Relaxed structures: Pm-3m TiRu(110) on F-43m ZnTe(110)

2 cells of TiRu(110) on 1 of ZnTe(110), with [1-10] along [1-10]; the film is strained by −0.7% and −0.7% in the plane and +0.6% along its normal. The learned potential PET-MAD placed the film on the substrate, for up to three pairs of terminations. DFT then relaxed up to 6 Å on each side of the interface, with the rest of the substrate held and the rest of the film rigid, and the same atoms of each slab alone.

The interface (12 Ru, 9 Te, 12 Ti and 9 Zn atoms), relaxed in r2SCAN+rVV10:
42
Lattice="4.303 0 0 0 6.0853 0 0 0 44.8" pbc="T T F"
Te 2.148 4.4 7.17
Zn 4.298 5.62 7.899
Zn 2.15 3.059 9.431
Te 4.3 1.528 9.536
Te 2.152 4.547 11.639
Zn 0.001 6.075 11.683
Te 0 1.521 13.806
Zn 2.151 3.043 13.806
Zn 0 0 15.957
Te 2.151 4.564 15.957
Te 0 1.521 18.109
Zn 2.151 3.043 18.109
Te 2.184 4.596 20.224
Zn 0.041 0.01 20.266
Zn 2.093 3.02 22.281
Te 4.255 1.483 22.449
Te 1.861 4.362 24.603
Zn 1.15 1.253 24.825
Ti 3.734 4.35 26.644
Ru 1.524 2.833 26.783
Ru 1.528 5.862 26.83
Ti 3.628 1.321 26.864
Ru 3.685 2.836 28.914
Ru 3.687 5.859 28.923
Ti 1.52 1.298 28.992
Ti 1.548 4.346 28.955
Ti 3.689 1.304 31.14
Ru 1.54 2.825 31.113
Ti 3.694 4.347 31.126
Ru 1.54 5.867 31.115
Ti 1.541 1.303 33.299
Ru 3.695 2.825 33.274
Ti 1.541 4.346 33.299
Ru 3.695 5.868 33.274
Ti 3.694 1.304 35.516
Ru 1.542 2.824 35.451
Ti 3.694 4.347 35.516
Ru 1.542 5.866 35.451
Ru 3.693 2.822 37.491
Ru 3.693 5.865 37.491
Ti 1.544 1.302 37.663
Ti 1.544 4.345 37.663

The strained slab of Pm-3m TiRu(110) alone (12 Ru and 12 Ti atoms), relaxed in r2SCAN+rVV10:
24
Lattice="4.303 0 0 0 6.0853 0 0 0 24" pbc="T T F"
Ti 3.699 1.311 6.535
Ti 3.699 4.353 6.535
Ru 1.548 2.832 6.7
Ru 1.544 5.875 6.7
Ti 1.546 1.311 8.71
Ti 1.546 4.354 8.71
Ru 3.699 2.833 8.753
Ru 3.697 5.875 8.753
Ti 3.698 1.312 10.904
Ru 1.546 2.833 10.918
Ti 3.698 4.354 10.904
Ru 1.546 5.876 10.918
Ti 1.545 1.312 13.088
Ru 3.699 2.834 13.064
Ti 1.545 4.355 13.088
Ru 3.699 5.877 13.064
Ru 1.546 2.833 15.241
Ru 1.546 5.875 15.241
Ti 3.698 1.314 15.306
Ti 3.698 4.356 15.306
Ru 3.697 2.831 17.281
Ru 3.697 5.874 17.281
Ti 1.548 1.312 17.453
Ti 1.548 4.354 17.453
